Relaxed structures: P-3m1 BaMg2Sb2(0001) on Fm-3m YN(100)

3 cells of BaMg2Sb2(0001) on 5 of YN(100), with [11-20] along [001]; the film is strained by +2.3% and −1.5% in the plane and −0.1% along its normal. The learned potential PET-MAD placed the film on the substrate, for up to three pairs of terminations. DFT then relaxed up to 6 Å on each side of the interface, with the rest of the substrate held and the rest of the film rigid, and the same atoms of each slab alone.

The interface (9 Ba, 18 Mg, 50 N, 18 Sb and 50 Y atoms), relaxed in r2SCAN+rVV10:
145
Lattice="3.4554 3.4554 0 -10.3662 6.9108 0 0 0 60.48" pbc="T T F"
Y -1.728 1.726 6.947
Y -5.183 5.181 6.947
Y -1.728 5.181 6.947
Y -8.639 8.636 6.947
Y -5.183 8.636 6.947
N -3.46 3.452 6.984
N -0.005 3.452 6.984
N 3.451 3.452 6.984
N -6.915 6.907 6.984
N -3.46 6.908 6.984
N -1.733 1.727 9.311
N 1.723 1.727 9.311
Y -3.452 3.456 9.328
Y 0.003 3.456 9.328
N -5.188 5.182 9.311
N -1.733 5.182 9.311
Y -10.363 6.911 9.328
Y -6.907 6.911 9.328
Y -3.452 6.911 9.328
N -5.188 8.638 9.311
N 0 0 11.781
Y -1.728 1.728 11.781
Y 1.728 1.728 11.781
N -3.455 3.455 11.781
N 0 3.455 11.781
Y -5.183 5.183 11.781
Y -1.728 5.183 11.781
N -6.911 6.911 11.781
N -3.455 6.911 11.781
Y -5.183 8.639 11.781
Y 0 0 14.225
N -1.728 1.728 14.225
N 1.728 1.728 14.225
Y -3.455 3.455 14.225
Y 0 3.455 14.225
N -5.183 5.183 14.225
N -1.728 5.183 14.225
Y -6.911 6.911 14.225
Y -3.455 6.911 14.225
N -5.183 8.639 14.225
N 0 0 16.668
Y -1.728 1.728 16.668
Y 1.728 1.728 16.668
N -3.455 3.455 16.668
N 0 3.455 16.668
Y -5.183 5.183 16.668
Y -1.728 5.183 16.668
N -6.911 6.911 16.668
N -3.455 6.911 16.668
Y -5.183 8.639 16.668
Y 0 0 19.111
N -1.728 1.728 19.111
N 1.728 1.728 19.111
Y -3.455 3.455 19.111
Y 0 3.455 19.111
N -5.183 5.183 19.111
N -1.728 5.183 19.111
Y -6.911 6.911 19.111
Y -3.455 6.911 19.111
N -5.183 8.639 19.111
N 0 0 21.555
Y -1.728 1.728 21.555
Y 1.728 1.728 21.555
N -3.455 3.455 21.555
N 0 3.455 21.555
Y -5.183 5.183 21.555
Y -1.728 5.183 21.555
N -6.911 6.911 21.555
N -3.455 6.911 21.555
Y -5.183 8.639 21.555
Y 0 0 23.998
N -1.728 1.728 23.998
N 1.728 1.728 23.998
Y -3.455 3.455 23.998
Y 0 3.455 23.998
N -5.183 5.183 23.998
N -1.728 5.183 23.998
Y -6.911 6.911 23.998
Y -3.455 6.911 23.998
N -5.183 8.639 23.998
Y -1.734 1.734 26.374
N -3.47 3.47 26.435
N -0.009 3.464 26.401
Y -1.739 5.195 26.445
Y -8.63 8.63 26.404
N -6.891 10.347 26.418
Y -5.174 5.174 26.524
N -3.478 6.933 26.548
Y -5.178 8.633 26.51
N -6.887 6.887 26.556
N -1.701 1.704 28.646
N 1.696 1.763 28.646
Y 0.012 3.443 28.724
N -1.705 5.161 28.735
Y -0.085 0.083 28.819
Y -3.346 3.346 28.885
Y -7.02 7.02 28.94
Y -3.383 6.838 28.996
N -5.263 8.718 29.038
N -5.096 5.097 29.088
Mg -4.849 4.848 31.218
Mg -5.465 8.92 31.201
Mg 0.091 3.36 32.047
Sb -8.255 8.253 32.099
Sb -2.686 2.682 32.207
Sb -3.698 7.153 32.359
Ba -0.569 0.565 34.428
Ba -1.821 5.272 34.52
Ba -6.4 6.398 34.475
Sb 0.157 3.295 36.653
Sb -4.45 4.447 36.653
Sb -5.602 9.054 36.653
Mg -2.514 2.512 37.528
Mg -3.666 7.119 37.528
Mg -8.273 8.271 37.528
Mg 0.141 3.312 39.546
Mg -4.466 4.464 39.546
Mg -5.618 9.071 39.546
Sb -2.532 2.528 40.422
Sb -3.684 7.135 40.422
Sb -8.291 8.287 40.422
Ba -0.611 0.608 42.606
Ba -1.763 5.215 42.606
Ba -6.37 6.367 42.606
Sb 0.157 3.295 44.79
Sb -4.45 4.447 44.79
Sb -5.602 9.054 44.79
Mg -2.514 2.512 45.665
Mg -3.666 7.119 45.665
Mg -8.273 8.271 45.665
Mg 0.141 3.312 47.683
Mg -4.466 4.464 47.683
Mg -5.618 9.071 47.683
Sb -2.532 2.528 48.558
Sb -3.684 7.135 48.558
Sb -8.291 8.287 48.558
Ba -0.595 0.596 50.734
Ba -1.747 5.203 50.734
Ba -6.354 6.355 50.734
Sb 0.17 3.279 53.035
Sb -4.437 4.431 53.035
Sb -5.589 9.038 53.035
Mg -2.501 2.494 53.56
Mg -3.653 7.101 53.56
Mg -8.26 8.253 53.56

The strained slab of P-3m1 BaMg2Sb2(0001) alone (9 Ba, 18 Mg and 18 Sb atoms), relaxed in r2SCAN+rVV10:
45
Lattice="3.4554 3.4554 0 -10.3662 6.9108 0 0 0 35.84" pbc="T T F"
Mg 0.116 3.333 6.965
Mg -4.492 4.485 6.964
Mg -5.644 9.091 6.964
Sb -2.552 2.544 7.495
Sb -3.703 7.152 7.495
Sb -8.309 8.303 7.494
Ba -0.63 0.624 9.793
Ba -1.781 5.231 9.793
Ba -6.388 6.384 9.794
Sb 0.16 3.297 11.969
Sb -4.447 4.449 11.969
Sb -5.599 9.056 11.969
Mg -2.512 2.514 12.844
Mg -3.663 7.121 12.844
Mg -8.271 8.273 12.844
Mg 0.144 3.314 14.862
Mg -4.463 4.466 14.862
Mg -5.615 9.073 14.862
Sb -2.529 2.53 15.737
Sb -3.681 7.137 15.737
Sb -8.288 8.289 15.737
Ba -0.609 0.61 17.922
Ba -1.761 5.217 17.922
Ba -6.368 6.369 17.922
Sb 0.16 3.297 20.106
Sb -4.447 4.449 20.106
Sb -5.599 9.056 20.106
Mg -2.512 2.514 20.981
Mg -3.663 7.121 20.981
Mg -8.271 8.273 20.981
Mg 0.144 3.314 22.999
Mg -4.463 4.466 22.999
Mg -5.615 9.073 22.999
Sb -2.529 2.53 23.874
Sb -3.681 7.137 23.874
Sb -8.288 8.289 23.874
Ba -0.593 0.598 26.05
Ba -1.744 5.205 26.05
Ba -6.352 6.357 26.05
Sb 0.173 3.28 28.351
Sb -4.434 4.432 28.351
Sb -5.586 9.039 28.351
Mg -2.498 2.496 28.876
Mg -3.65 7.103 28.876
Mg -8.258 8.255 28.876
